Relaxed point defects in Sc3In2Cu5O10 (C2221)

Each is one defect in a periodic cell, named by the atoms that it adds and removes. Nearby atoms may have rearranged, and its site needn't be the most stable one. Unless it was free, the lattice is the bulk crystal's, which may come from another functional.

In in place of one O atom (Cu30In13O59Sc18, charge +3), loosely relaxed in r2SCAN:
120
Lattice="0 0 11.4432 -8.4624 -8.1329 0 8.4624 -8.1329 0" pbc="T T T"
Cu -0.902 -11.341 0.037
Cu 4.746 -11.324 0.045
Cu -3.787 -9.714 0.018
Cu 1.885 -9.704 0.036
Cu 4.706 -8.197 0.036
Cu -0.982 -8.124 0.032
Cu 1.877 -6.527 0.039
Cu 4.673 -4.869 0.015
Cu 2.024 -3.331 0.043
Cu -1.312 -1.596 0.04
In -6.016 -7.651 0.255
O -0.897 -14.656 1.819
O 1.868 -12.999 1.808
O -3.794 -9.719 1.843
O -3.666 -6.463 1.825
O -0.959 -4.87 1.807
O 4.659 -4.853 1.83
O -0.869 -11.376 1.851
O 4.741 -11.378 1.863
O 1.841 -9.701 1.857
O -0.955 -8.169 1.855
O 4.668 -8.174 1.859
O 1.913 -6.503 1.86
O 1.979 -3.238 1.86
O -1.021 -1.551 1.852
In 5.607 -6.495 2.849
In 0.014 -3.215 2.817
Sc -0.003 -13 2.854
In -2.774 -11.386 2.867
In 2.809 -11.343 2.875
Sc 5.582 -9.772 2.914
Sc 0.006 -9.748 2.924
Sc -2.782 -8.116 2.862
Sc 2.803 -8.129 2.904
In -0.004 -6.503 2.905
Sc -2.778 -4.85 2.9
Sc 2.81 -4.928 2.896
Sc -5.531 -9.885 3.022
Sc 8.291 -8.11 2.974
In -5.581 -6.432 2.951
O 0.933 -14.693 3.831
O -4.715 -8.157 3.848
O 1.014 -1.487 3.798
O -1.833 -13.044 3.923
O -4.689 -11.44 3.941
O 0.898 -11.415 3.918
O -1.883 -9.712 3.922
O 3.759 -9.71 3.94
O 0.953 -8.158 3.935
O 6.545 -8.149 3.938
O -1.933 -6.499 3.927
O 3.712 -6.506 3.927
O -4.642 -4.822 3.942
O 0.962 -4.83 3.922
O -1.879 -3.225 3.897
Cu 0.938 -14.717 5.673
Cu 0.961 -11.391 5.742
Cu -4.681 -8.11 5.684
Cu -1.849 -3.239 5.712
Cu 0.968 -1.493 5.661
Cu -1.889 -13.044 5.76
Cu -4.626 -11.453 5.756
Cu -1.914 -9.709 5.757
Cu 3.703 -9.714 5.765
Cu 0.984 -8.127 5.762
Cu 6.573 -8.083 5.756
Cu 3.743 -6.559 5.758
Cu -1.907 -6.548 5.756
Cu 0.947 -4.86 5.752
Cu -4.681 -4.841 5.766
O 0.968 -14.673 7.502
O -4.666 -8.08 7.514
O -1.849 -3.228 7.535
O 0.909 -1.614 7.503
O -1.928 -13.019 7.585
O -4.648 -11.427 7.566
O 0.978 -11.386 7.566
O -1.929 -9.761 7.581
O 3.693 -9.757 7.585
O 0.965 -8.086 7.588
O 6.576 -8.086 7.569
O 3.792 -6.56 7.586
O -1.86 -6.539 7.58
O 0.916 -4.877 7.573
O -4.729 -4.849 7.577
Sc -0.03 -16.234 8.452
In -5.605 -9.758 8.469
Sc -5.628 -6.473 8.467
Sc -0.001 -3.272 8.521
In -0.004 -13.018 8.59
Sc -2.803 -11.385 8.622
Sc 2.813 -11.366 8.624
In 0.003 -9.742 8.609
In 5.618 -9.748 8.575
Sc -2.803 -8.136 8.593
Sc 2.816 -8.128 8.628
Sc 0.003 -6.507 8.613
Sc 5.629 -6.497 8.636
In -2.811 -4.878 8.599
In 2.823 -4.907 8.613
O -0.921 -14.71 9.614
O 1.924 -13.06 9.616
O -3.755 -9.738 9.638
O -6.588 -8.118 9.637
O -0.975 -8.084 9.649
O -3.815 -6.546 9.625
O 4.74 -4.872 9.65
O -0.893 -4.847 9.616
O -0.959 -11.379 9.661
O 4.686 -11.381 9.664
O 1.923 -9.762 9.658
O 4.695 -8.109 9.656
O 1.852 -6.535 9.658
O 1.855 -3.205 9.658
O -0.884 -1.615 9.653
Cu 0.887 -1.348 10.805
Cu -0.898 -14.722 11.438
Cu 1.865 -13.021 11.426
Cu -3.634 -6.468 11.438
Cu -0.971 -4.892 11.428

In in place of one O atom (Cu30In13O59Sc18, charge -1), loosely relaxed in r2SCAN:
120
Lattice="0 0 11.4432 -8.4624 -8.1329 0 8.4624 -8.1329 0" pbc="T T T"
Cu 4.698 -11.404 0.034
Cu 4.584 -8.166 0.04
Cu -1.011 -8.118 0.036
Cu 1.967 -6.615 0.038
Cu -0.917 -4.885 0.007
Cu 4.745 -4.822 0.04
Cu 1.913 -3.199 0.043
Cu -0.881 -1.562 0.039
Cu -0.821 -14.653 0.056
Cu -1.078 -11.393 0.055
In 1.521 -11.959 0.434
O -6.775 -8.439 1.74
O -3.431 -6.481 1.71
O 4.841 -11.373 1.835
O -3.788 -9.694 1.807
O 1.72 -9.392 1.804
O -0.901 -4.842 1.823
O -0.882 -14.559 1.887
O -0.93 -11.378 1.895
O 4.659 -8.162 1.864
O -0.987 -8.144 1.854
O 1.954 -6.453 1.859
O 4.683 -4.846 1.857
O 1.936 -3.26 1.859
O -0.993 -1.555 1.858
In -5.667 -6.42 2.317
Sc 0.008 -16.239 2.886
In -2.846 -11.32 2.901
Sc 5.625 -9.77 2.884
Sc -5.657 -9.714 2.876
Sc -0.012 -9.686 2.899
Sc -2.855 -8.068 2.885
Sc 2.799 -8.114 2.934
In 0.015 -6.493 2.856
In 5.638 -6.511 2.86
Sc -2.792 -4.871 2.871
Sc 2.818 -4.857 2.91
In 0.016 -3.205 2.878
In 2.765 -11.481 2.957
Sc -0.056 -12.961 3.118
O -4.774 -8.033 3.735
O 0.959 -14.598 3.831
O -4.751 -11.349 3.925
O 3.732 -9.765 3.893
O -1.911 -9.662 3.928
O 6.588 -8.154 3.929
O -1.877 -6.487 3.93
O 3.741 -6.466 3.94
O -4.583 -5.025 3.862
O -1.894 -3.231 3.928
O 0.949 -1.565 3.948
O -1.912 -13 3.98
O 0.938 -8.106 3.972
O 0.977 -4.854 3.953
O 0.692 -11.273 4.062
Cu -4.757 -7.997 5.575
Cu 1.037 -14.695 5.656
Cu -4.7 -11.412 5.733
Cu -1.842 -9.735 5.749
Cu 3.76 -9.725 5.714
Cu -1.851 -6.53 5.746
Cu -4.607 -5.071 5.663
Cu -1.844 -3.25 5.744
Cu -1.89 -13.046 5.795
Cu 0.769 -11.316 5.848
Cu 0.923 -8.078 5.782
Cu 6.608 -8.138 5.757
Cu 3.804 -6.503 5.76
Cu 0.958 -4.882 5.776
Cu 0.896 -1.595 5.758
O -4.62 -8.165 7.41
O 0.944 -14.73 7.482
O -4.646 -11.434 7.549
O 3.764 -9.79 7.537
O -4.667 -4.871 7.475
O -1.873 -13.057 7.612
O 0.977 -11.4 7.646
O -1.86 -9.8 7.569
O 0.969 -8.102 7.601
O 6.61 -8.108 7.586
O -1.799 -6.562 7.564
O 3.84 -6.542 7.585
O 0.934 -4.898 7.603
O -1.818 -3.259 7.568
O 0.907 -1.668 7.571
Sc -5.601 -6.55 8.346
In -5.603 -9.773 8.535
Sc -2.788 -8.168 8.523
Sc 2.858 -8.153 8.544
Sc -2.789 -11.409 8.584
Sc 2.864 -11.432 8.566
In 5.662 -9.769 8.621
Sc 0.029 -6.521 8.629
In -2.789 -4.911 8.573
In 2.85 -4.911 8.639
Sc 0.025 -3.269 8.625
Sc 0.022 -0.026 8.571
In 0.054 -13.069 8.66
In 0.025 -9.763 8.679
Sc 5.677 -6.528 8.657
O 2.046 -13.172 9.502
O -6.548 -8.116 9.537
O -3.782 -6.596 9.512
O 4.685 -11.422 9.645
O -3.697 -9.763 9.587
O 1.999 -9.739 9.597
O -0.962 -8.104 9.649
O 1.899 -6.582 9.647
O -0.885 -4.894 9.634
O -0.908 -14.724 9.665
O -0.994 -11.409 9.661
O 4.691 -8.121 9.651
O 4.775 -4.885 9.66
O 1.889 -3.25 9.655
O -0.872 -1.637 9.651
Cu -6.083 -6.071 11.241
Cu -3.579 -6.563 11.336
Cu -3.714 -9.722 11.42
Cu 1.979 -9.377 11.423
Cu -6.751 -8.412 11.351

In in place of one O atom (Cu30In13O59Sc18, charge -3), loosely relaxed in r2SCAN:
120
Lattice="0 0 11.4432 -8.4624 -8.1329 0 8.4624 -8.1329 0" pbc="T T T"
Cu -3.687 -9.752 0.026
Cu 2.022 -9.576 0.046
Cu -1.025 -8.12 0.036
Cu 4.499 -8.149 0.049
Cu -0.847 -4.885 0.029
Cu 4.717 -4.805 0.045
Cu 1.885 -3.199 0.044
Cu -0.831 -1.628 0.033
Cu -0.272 -14.082 0.086
Cu 3.893 -11.639 0.075
Cu -1.11 -11.416 0.059
Cu 1.954 -6.63 0.052
In 1.467 -12.203 0.495
O -6.806 -8.386 1.716
O -3.396 -6.487 1.708
O 4.876 -11.371 1.799
O -3.838 -9.68 1.847
O -0.899 -4.833 1.841
O -1.011 -1.568 1.843
O -1.011 -14.622 1.866
O -1.081 -11.285 1.921
O 1.702 -9.457 1.872
O 4.59 -8.178 1.873
O -0.999 -8.148 1.859
O 1.917 -6.474 1.877
O 4.615 -4.838 1.859
O 1.9 -3.24 1.862
In -5.691 -6.377 2.27
Sc 8.395 -8.075 2.846
Sc -2.828 -4.838 2.834
Sc -0.12 -12.986 2.942
In 2.732 -11.459 2.886
Sc 5.578 -9.803 2.851
Sc -5.706 -9.668 2.865
Sc -0.061 -9.719 2.926
Sc -2.876 -8.053 2.899
In -0.025 -6.496 2.877
In 5.581 -6.526 2.874
Sc 2.778 -4.854 2.894
In -0.012 -3.186 2.907
In -2.915 -11.311 2.963
Sc 2.761 -8.139 2.967
O -4.808 -7.995 3.727
O 0.912 -14.579 3.757
O -4.831 -11.331 3.942
O 3.7 -9.793 3.929
O 6.539 -8.19 3.943
O -1.908 -6.466 3.948
O -4.612 -4.967 3.861
O -1.913 -3.232 3.939
O 0.918 -1.53 3.944
O -1.966 -13.001 3.963
O 0.67 -11.33 4.036
O -1.952 -9.624 3.962
O 0.896 -8.109 3.983
O 3.687 -6.465 3.956
O 0.952 -4.85 3.959
Cu 0.952 -14.699 5.577
Cu -4.763 -8.005 5.563
Cu -4.598 -4.953 5.673
Cu -1.925 -13.06 5.779
Cu -4.758 -11.421 5.752
Cu 0.818 -11.346 5.833
Cu 3.738 -9.826 5.767
Cu -1.886 -9.692 5.766
Cu 6.568 -8.176 5.769
Cu 0.916 -8.07 5.785
Cu -1.836 -6.509 5.761
Cu 3.795 -6.494 5.773
Cu 0.965 -4.884 5.779
Cu -1.838 -3.248 5.753
Cu 0.897 -1.579 5.756
O 0.908 -14.768 7.403
O -4.594 -8.202 7.388
O -4.639 -4.837 7.492
O -1.898 -13.061 7.604
O -4.647 -11.436 7.568
O 1.016 -11.402 7.647
O -1.877 -9.794 7.578
O 3.751 -9.823 7.6
O 0.971 -8.086 7.596
O 6.605 -8.125 7.607
O -1.787 -6.557 7.583
O 3.857 -6.546 7.597
O 0.95 -4.906 7.605
O -1.775 -3.267 7.571
O 0.919 -1.669 7.572
Sc -5.608 -6.536 8.211
Sc -2.791 -8.164 8.549
Sc 2.867 -8.171 8.546
In 0.037 -13.076 8.623
Sc -2.784 -11.411 8.609
In -5.597 -9.769 8.555
In 0.035 -9.77 8.642
Sc -8.437 -8.136 8.605
In -2.782 -4.897 8.606
Sc 0.044 -3.27 8.621
In 5.668 -9.793 8.653
Sc 0.042 -6.525 8.653
Sc 5.708 -6.539 8.704
In 2.862 -4.927 8.651
Sc 2.876 -11.454 8.823
O 2.007 -13.258 9.385
O -6.525 -8.09 9.501
O -3.796 -6.608 9.503
O -0.994 -11.393 9.644
O -3.692 -9.764 9.625
O 1.952 -9.689 9.622
O -0.957 -8.115 9.646
O -0.897 -14.72 9.699
O 4.775 -11.424 9.704
O 4.687 -8.115 9.671
O 1.909 -6.585 9.66
O -0.85 -4.899 9.655
O 4.784 -4.889 9.672
O 1.905 -3.258 9.66
O -0.836 -1.643 9.652
Cu -5.814 -6.022 11.113
Cu -6.738 -8.292 11.325
Cu -3.467 -6.6 11.323

In in place of one O atom (Cu30In13O59Sc18, charge +2, atomic moments summing to 0.8 μB), loosely relaxed in r2SCAN:
120
Lattice="0 0 11.4432 -8.4624 -8.1329 0 8.4624 -8.1329 0" pbc="T T T"
Cu -1.024 -14.683 0.038
Cu 1.879 -12.974 0.013
Cu 4.676 -11.383 0.043
Cu 1.855 -9.776 0.044
Cu -6.576 -8.194 0.038
Cu -1.097 -8.134 0.037
Cu 4.7 -8.07 0.043
Cu -3.73 -6.569 0.039
Cu 1.948 -6.472 0.042
Cu -3.682 -9.234 0.071
Cu 4.711 -5.374 0.06
In 1.878 -3.29 0.311
O 1.825 -12.99 1.83
O -0.924 -11.39 1.804
O -1.033 -4.959 1.782
O -1.028 -1.504 1.79
O -0.905 -14.643 1.857
O 4.724 -11.385 1.865
O 1.825 -9.741 1.861
O -3.826 -9.618 1.896
O -6.578 -8.19 1.862
O -0.973 -8.172 1.857
O 4.67 -8.171 1.865
O -3.733 -6.495 1.861
O 1.95 -6.488 1.869
O 4.638 -5.002 1.892
In -0.001 -3.237 2.668
In -2.861 -11.379 2.763
Sc -0.023 -13.009 2.885
In 2.805 -11.379 2.914
Sc -0.033 -9.775 2.898
Sc 5.63 -9.769 2.897
Sc 2.8 -8.198 2.862
Sc -2.791 -8.09 2.913
Sc 8.457 -8.13 2.869
In 5.671 -6.563 2.949
In -5.663 -6.468 2.855
In -0.004 -6.518 2.879
Sc -2.833 -4.869 2.909
Sc -5.591 -9.6 3.073
Sc 2.88 -5.054 3.093
O -4.827 -11.389 3.818
O 0.965 -4.817 3.845
O -1.855 -3.25 3.841
O 0.955 -1.643 3.844
O 0.887 -14.644 3.923
O -1.885 -12.983 3.908
O 0.863 -11.39 3.918
O -1.903 -9.746 3.88
O 3.771 -9.725 3.936
O 0.946 -8.172 3.924
O 6.63 -8.205 3.942
O -1.909 -6.481 3.938
O -4.688 -4.877 3.947
O -4.669 -8.07 3.968
O 3.723 -6.625 3.991
Cu -1.874 -12.997 5.724
Cu -4.799 -11.383 5.662
Cu 0.874 -11.376 5.74
Cu -1.923 -9.716 5.696
Cu 0.89 -4.815 5.677
Cu -1.846 -3.246 5.669
Cu 0.858 -1.648 5.679
Cu 0.912 -14.691 5.761
Cu 3.705 -9.684 5.768
Cu 0.987 -8.132 5.763
Cu 6.625 -8.144 5.765
Cu -4.675 -8.032 5.778
Cu 3.715 -6.677 5.8
Cu -1.916 -6.549 5.76
Cu -4.749 -4.928 5.773
O -1.933 -13.04 7.539
O -4.71 -11.385 7.502
O -1.94 -9.728 7.523
O 0.86 -4.895 7.503
O -1.914 -3.251 7.497
O 0.858 -1.61 7.51
O 0.949 -14.691 7.591
O 0.932 -11.381 7.563
O 3.681 -9.74 7.593
O -4.7 -8.082 7.593
O 0.952 -8.083 7.594
O 6.574 -8.087 7.583
O -1.888 -6.552 7.582
O 3.76 -6.564 7.608
O -4.779 -4.895 7.592
Sc -2.799 -11.383 8.414
In -5.692 -9.741 8.534
In 2.771 -4.899 8.532
Sc -0.063 -3.25 8.488
In -0.015 -13.029 8.615
Sc 2.794 -11.382 8.595
In 5.611 -9.754 8.597
In -0.019 -9.74 8.613
Sc -2.835 -8.119 8.605
Sc 8.434 -8.132 8.597
Sc -5.668 -6.5 8.64
Sc -0.028 -6.506 8.594
Sc 5.63 -6.518 8.608
In -2.853 -4.883 8.593
Sc 2.792 -8.144 8.658
O 1.897 -13.004 9.644
O -1.039 -11.383 9.605
O -0.915 -4.858 9.592
O 4.719 -4.875 9.649
O 1.765 -3.254 9.607
O -0.912 -1.647 9.598
O -0.99 -14.679 9.653
O 4.648 -11.384 9.656
O -3.737 -9.76 9.655
O 1.89 -9.771 9.666
O -6.628 -8.131 9.656
O -0.993 -8.093 9.652
O 4.67 -8.091 9.663
O -3.798 -6.546 9.658
O 1.831 -6.507 9.662
Cu -4.212 -11.362 10.833
Cu -0.976 -11.384 11.426
Cu -0.999 -4.943 11.404
Cu -0.985 -1.51 11.41

In in place of one O atom (Cu30In13O59Sc18, charge -2, atomic moments summing to 0.7 μB), loosely relaxed in r2SCAN:
120
Lattice="0 0 11.4432 -8.4624 -8.1329 0 8.4624 -8.1329 0" pbc="T T T"
Cu 4.681 -11.392 0.013
Cu -3.705 -9.76 0.032
Cu 1.949 -9.517 0.009
Cu 4.538 -8.199 0.042
Cu -1.004 -8.132 0.039
Cu 1.953 -6.624 0.041
Cu -0.952 -4.866 0.004
Cu 4.708 -4.789 0.044
Cu 1.897 -3.191 0.05
Cu -0.875 -1.644 0.041
Cu -0.205 -14.129 0.111
Cu -1.112 -11.39 0.099
In 1.477 -12.173 0.454
O -3.436 -6.487 1.7
O 4.846 -11.366 1.827
O 1.703 -9.436 1.843
O -6.81 -8.436 1.764
O -0.929 -4.842 1.822
O -0.98 -14.618 1.888
O -3.835 -9.706 1.857
O -0.999 -8.154 1.86
O 4.616 -8.172 1.867
O 1.918 -6.466 1.863
O 4.635 -4.838 1.863
O 1.905 -3.256 1.87
O -1.016 -1.569 1.857
O -1.039 -11.318 1.951
In -5.704 -6.414 2.293
In 2.739 -11.439 2.814
Sc 5.598 -9.775 2.884
Sc -5.702 -9.7 2.908
Sc -0.047 -9.711 2.931
Sc -2.882 -8.072 2.874
Sc 2.77 -8.115 2.943
Sc 8.415 -8.087 2.882
In -0.023 -6.495 2.86
In 5.597 -6.512 2.868
Sc -2.827 -4.869 2.862
Sc 2.785 -4.863 2.903
In -0.016 -3.207 2.889
Sc -0.112 -13.002 2.998
In -2.899 -11.329 2.972
O -4.798 -8.015 3.738
O 0.916 -14.591 3.828
O -4.659 -4.973 3.799
O 3.696 -9.784 3.868
O 6.543 -8.178 3.937
O -1.92 -6.485 3.933
O -1.923 -3.243 3.933
O -1.942 -13.005 4.016
O -4.816 -11.355 3.954
O 0.751 -11.335 4.003
O -1.942 -9.638 3.952
O 0.905 -8.105 3.975
O 3.701 -6.47 3.955
O 0.946 -4.862 3.957
O 0.904 -1.567 3.961
Cu -4.766 -7.998 5.575
Cu -4.659 -5.008 5.6
Cu 0.965 -14.647 5.663
Cu 3.726 -9.732 5.687
Cu -1.876 -6.55 5.747
Cu -1.848 -3.251 5.743
Cu -1.873 -13.04 5.845
Cu -4.761 -11.423 5.763
Cu 0.819 -11.385 5.803
Cu -1.887 -9.694 5.761
Cu 0.919 -8.072 5.781
Cu 6.598 -8.132 5.759
Cu 3.783 -6.517 5.777
Cu 0.951 -4.889 5.78
Cu 0.872 -1.61 5.771
O -4.618 -8.178 7.408
O -4.657 -4.86 7.413
O 0.917 -14.717 7.5
O 3.755 -9.775 7.517
O -4.651 -11.425 7.575
O 0.954 -11.426 7.622
O -1.884 -9.79 7.575
O 0.967 -8.098 7.598
O 6.613 -8.102 7.593
O -1.803 -6.571 7.566
O 3.848 -6.546 7.606
O 0.933 -4.901 7.607
O -1.81 -3.257 7.562
O 0.904 -1.652 7.588
O -1.862 -13.052 7.667
Sc -5.606 -6.532 8.276
Sc 2.855 -11.428 8.55
Sc -2.787 -11.405 8.609
In -5.609 -9.764 8.558
In 0.023 -9.768 8.648
In 5.66 -9.765 8.608
Sc -2.798 -8.168 8.556
Sc 2.855 -8.156 8.562
Sc -8.456 -8.133 8.626
Sc 0.021 -6.523 8.636
In -2.8 -4.908 8.552
In 2.851 -4.916 8.642
Sc 0.026 -3.263 8.621
Sc 5.709 -6.531 8.713
In 0.055 -13.066 8.777
O 2.112 -13.156 9.456
O -3.794 -6.584 9.49
O 4.688 -11.415 9.61
O -3.705 -9.757 9.63
O 1.982 -9.752 9.598
O -6.538 -8.095 9.556
O -0.894 -4.893 9.63
O -0.925 -14.755 9.739
O -1.006 -11.357 9.684
O -0.96 -8.107 9.651
O 4.679 -8.133 9.659
O 1.891 -6.581 9.651
O 4.766 -4.884 9.669
O 1.883 -3.255 9.662
O -0.876 -1.653 9.655
Cu -6.025 -6.176 11.156
Cu -3.578 -6.561 11.318
Cu -6.75 -8.442 11.376

In in place of one Cu atom (Cu29In13O60Sc18, charge +2), loosely relaxed in r2SCAN:
120
Lattice="0 0 11.4432 -8.4624 -8.1329 0 8.4624 -8.1329 0" pbc="T T T"
Cu 4.761 -11.422 0.018
Cu -0.856 -11.266 0.007
Cu -6.641 -8.13 0.003
Cu -1.126 -8.141 0
Cu 4.677 -8.107 0.005
Cu -3.706 -6.589 0.004
Cu 1.951 -6.512 0.002
Cu 1.867 -3.267 0.024
Cu -0.911 -1.569 0
O -0.893 -14.64 1.819
O 1.859 -13.028 1.795
O 4.758 -11.401 1.832
O -0.858 -11.34 1.822
O -3.775 -9.712 1.813
O 1.836 -9.695 1.845
O -6.601 -8.177 1.827
O -0.935 -8.203 1.815
O 4.656 -8.174 1.829
O -3.703 -6.515 1.825
O 1.932 -6.54 1.811
O -0.968 -4.89 1.806
O 4.667 -4.902 1.796
O 1.922 -3.269 1.837
O -0.96 -1.584 1.824
Sc 0.004 -13.035 2.846
In -2.819 -11.384 2.817
In 2.842 -11.406 2.822
Sc -5.647 -9.762 2.862
Sc 5.656 -9.765 2.85
Sc -2.84 -8.129 2.875
In -5.64 -6.528 2.868
In -0.004 -6.507 2.861
In 5.654 -6.519 2.862
Sc -2.816 -4.889 2.889
Sc 2.827 -4.866 2.881
In 0.002 -3.244 2.865
Sc 0.003 -0.004 2.869
Sc -0.024 -9.781 3.04
Sc 2.86 -8.12 2.967
O 0.894 -14.637 3.894
O -1.841 -12.995 3.902
O -4.726 -11.391 3.872
O 0.938 -11.41 3.877
O -1.895 -9.726 3.9
O 3.772 -9.75 3.889
O -4.676 -8.183 3.9
O 6.595 -8.177 3.896
O 0.96 -8.148 3.906
O -1.912 -6.528 3.901
O 3.728 -6.489 3.908
O -4.669 -4.897 3.919
O 0.978 -4.893 3.917
O -1.916 -3.257 3.887
O 0.968 -1.588 3.897
Cu 0.903 -14.692 5.719
Cu -1.872 -13.002 5.739
Cu 1.016 -11.455 5.691
Cu -4.676 -11.383 5.693
Cu 3.711 -9.769 5.718
Cu -2.022 -9.709 5.712
Cu -4.646 -8.141 5.726
Cu 6.616 -8.138 5.723
Cu 0.978 -8.049 5.719
Cu -1.899 -6.573 5.728
Cu 3.721 -6.539 5.727
Cu -4.711 -4.884 5.749
Cu 0.947 -4.911 5.748
Cu -1.872 -3.242 5.706
Cu 0.904 -1.576 5.722
O 0.956 -14.69 7.545
O -4.67 -11.381 7.526
O 0.991 -11.413 7.517
O -1.973 -9.765 7.53
O 3.699 -9.786 7.549
O -4.689 -8.101 7.55
O 0.952 -8.076 7.536
O 6.583 -8.1 7.55
O 3.781 -6.533 7.545
O -1.859 -3.261 7.534
O 0.89 -1.641 7.546
O -1.921 -13.004 7.565
O -1.859 -6.571 7.554
O -4.75 -4.888 7.569
O 0.901 -4.897 7.569
In -0.033 -9.767 8.418
Sc 2.848 -8.126 8.48
In -0.005 -13.037 8.591
Sc -2.835 -11.394 8.59
Sc 2.83 -11.42 8.596
In -5.654 -9.757 8.587
In 5.64 -9.758 8.597
Sc -2.853 -8.14 8.571
Sc -5.656 -6.525 8.581
Sc -0.017 -6.493 8.567
Sc 5.649 -6.513 8.587
In -2.826 -4.9 8.578
In 2.818 -4.883 8.575
Sc -0.01 -3.248 8.582
Sc -0.006 -0.012 8.57
O -0.97 -14.69 9.619
O 1.915 -13.021 9.611
O 4.667 -11.392 9.644
O -0.941 -11.345 9.633
O -3.72 -9.763 9.625
O 1.875 -9.737 9.61
O -6.614 -8.103 9.621
O -0.953 -8.128 9.626
O 4.646 -8.099 9.621
O -3.782 -6.561 9.626
O 1.861 -6.585 9.639
O -0.906 -4.895 9.612
O 4.73 -4.887 9.61
O 1.844 -3.269 9.643
O -0.9 -1.633 9.621
Cu -0.902 -14.709 11.44
Cu 1.888 -13.08 11.42
Cu -3.714 -9.671 11.44
In 1.266 -9.093 11.436
Cu -0.967 -4.88 11.426
Cu 4.665 -4.927 11.42

In in place of one Cu atom (Cu29In13O60Sc18, charge +1, atomic moments summing to 0.9 μB), loosely relaxed in r2SCAN:
120
Lattice="0 0 11.4432 -8.4624 -8.1329 0 8.4624 -8.1329 0" pbc="T T T"
Cu 4.755 -11.429 0.01
Cu -0.886 -11.297 0.027
Cu -3.713 -9.672 0.004
Cu -1.167 -8.16 0.009
Cu -6.644 -8.129 0
Cu 4.681 -8.095 0.002
Cu 1.868 -3.266 0.022
O -0.895 -14.644 1.819
O 1.856 -13.028 1.794
O -0.872 -11.352 1.847
O 4.756 -11.4 1.824
O -3.78 -9.713 1.823
O -6.605 -8.179 1.824
O 4.661 -8.171 1.826
O -3.71 -6.516 1.823
O 1.944 -6.522 1.829
O -0.968 -4.885 1.8
O 4.67 -4.893 1.799
O 1.923 -3.266 1.837
O -0.954 -1.583 1.821
O 1.861 -9.726 1.906
O -0.977 -8.197 1.856
Sc 0.002 -13.03 2.845
In -2.82 -11.383 2.834
In 2.839 -11.401 2.842
Sc 5.654 -9.764 2.84
In -0.005 -6.513 2.845
Sc -5.646 -9.763 2.86
Sc -2.836 -8.13 2.884
In -5.642 -6.527 2.858
In 5.651 -6.519 2.859
Sc -2.817 -4.888 2.871
Sc 2.824 -4.877 2.878
In 0.003 -3.245 2.863
Sc 0.003 -0.003 2.87
Sc -0.019 -9.776 3.024
Sc 2.849 -8.129 2.954
O 0.895 -14.64 3.893
O -1.844 -13.009 3.909
O -4.733 -11.39 3.877
O 0.917 -11.426 3.891
O -1.897 -9.732 3.919
O 3.806 -9.741 3.895
O -4.69 -8.179 3.901
O 6.6 -8.178 3.892
O 0.956 -8.143 3.916
O -1.92 -6.508 3.898
O 3.736 -6.493 3.909
O -4.668 -4.895 3.908
O 0.97 -4.892 3.913
O -1.917 -3.256 3.878
O 0.966 -1.588 3.898
Cu 0.903 -14.693 5.718
Cu -1.864 -13.015 5.745
Cu 0.967 -11.488 5.701
Cu -4.679 -11.381 5.697
Cu 3.789 -9.763 5.716
Cu -2.014 -9.72 5.73
Cu -4.664 -8.138 5.725
Cu 6.619 -8.135 5.72
Cu 0.959 -8.047 5.729
Cu -1.905 -6.559 5.72
Cu 3.749 -6.553 5.724
Cu -4.7 -4.895 5.734
Cu 0.936 -4.911 5.742
Cu -1.873 -3.243 5.697
Cu 0.907 -1.572 5.722
O 0.955 -14.687 7.545
O -4.669 -11.38 7.529
O 0.971 -11.421 7.519
O -1.962 -9.771 7.543
O 3.733 -9.779 7.537
O -4.696 -8.1 7.548
O 0.947 -8.073 7.543
O 6.592 -8.096 7.548
O -1.861 -6.555 7.542
O 3.793 -6.54 7.539
O -1.854 -3.253 7.526
O 0.893 -1.635 7.546
O -1.921 -13.006 7.569
O -4.745 -4.896 7.551
O 0.891 -4.889 7.561
In -0.023 -9.762 8.464
Sc 2.842 -8.136 8.495
In -0.006 -13.034 8.6
Sc -2.83 -11.391 8.6
Sc 2.83 -11.408 8.573
In -5.651 -9.755 8.593
In 5.645 -9.755 8.6
Sc -2.845 -8.134 8.567
Sc -5.652 -6.518 8.577
Sc -0.017 -6.501 8.587
Sc 5.646 -6.511 8.586
In -2.826 -4.897 8.567
In 2.816 -4.887 8.564
Sc -0.007 -3.25 8.576
Sc -0.004 -0.008 8.568
O -0.968 -14.691 9.62
O 1.922 -13.017 9.606
O -0.952 -11.359 9.642
O 4.669 -11.397 9.634
O -3.723 -9.759 9.628
O 1.923 -9.771 9.556
O -6.615 -8.097 9.619
O -0.994 -8.106 9.604
O 4.656 -8.096 9.619
O -3.787 -6.554 9.618
O 1.872 -6.56 9.615
O -0.909 -4.884 9.606
O 4.73 -4.885 9.607
O 1.844 -3.265 9.64
O -0.897 -1.629 9.619
Cu -0.904 -14.706 11.441
Cu 1.894 -13.075 11.417
In 1.268 -9.111 11.439
Cu -3.709 -6.583 11.442
Cu 1.965 -6.511 11.442
Cu -0.967 -4.878 11.42
Cu 4.668 -4.912 11.419
Cu -0.909 -1.565 11.441
